Relaxed point defects in Sc4PdPt2 (R-3m)

Each is one defect in a periodic cell, named by the atoms that it adds and removes. Nearby atoms may have rearranged, and its site needn't be the most stable one. Unless it was free, the lattice is the bulk crystal's, which may come from another functional.

One Pd vacancy (Pd6Pt14Sc28), relaxed in r2SCAN:
48
Lattice="-2.303 -6.6481 7.4444 -6.9089 -1.3296 -7.4444 4.6059 -5.3185 -7.4444" pbc="T T T"
Sc -2.303 -6.648 -12.103
Sc -2.314 -9.307 -10.291
Sc -4.6 -5.309 -10.291
Sc 0.005 -5.328 -10.291
Pt -2.303 -6.648 -9.293
Sc -4.61 -7.974 -8.443
Sc -0.002 -7.983 -8.443
Sc -2.298 -3.988 -8.443
Pd -2.305 -9.302 -7.438
Pd -4.6 -5.32 -7.438
Pd -0.004 -5.323 -7.438
Sc -4.61 -10.696 -6.478
Sc 2.356 -6.622 -6.478
Sc -4.655 -2.627 -6.478
Sc -2.303 -6.648 -6.44
Pt -2.284 -11.949 -5.591
Pt -4.598 -8.004 -5.615
Pt 0.019 -7.958 -5.615
Pt -6.903 -4.014 -5.591
Pt -2.33 -3.982 -5.615
Pt 2.278 -3.981 -5.591
Sc -2.298 -9.317 -4.597
Sc -4.617 -5.318 -4.597
Sc 0.006 -5.309 -4.597
Sc -4.612 -7.987 -2.848
Sc 0.011 -7.978 -2.848
Sc -2.308 -3.979 -2.848
Pt -6.884 -9.315 -1.853
Pt 2.297 -9.282 -1.853
Pt -2.322 -1.347 -1.853
Pt -2.276 -9.314 -1.829
Pt -4.625 -5.339 -1.829
Pt -0.008 -5.292 -1.829
Sc 0.049 -10.669 -0.967
Sc -6.962 -6.674 -0.967
Sc -2.303 -6.648 -1.005
Sc 0.004 -2.601 -0.967
Pd -4.602 -7.973 -0.006
Pd -0.006 -7.977 -0.006
Pd -2.301 -3.994 -0.006
Sc -2.308 -9.308 0.999
Sc -4.604 -5.313 0.999
Sc 0.004 -5.323 0.999
Pt -2.303 -6.648 1.848
Sc -4.611 -7.968 2.846
Sc -0.006 -7.987 2.846
Sc -2.292 -3.989 2.846
Sc -2.303 -6.648 4.659
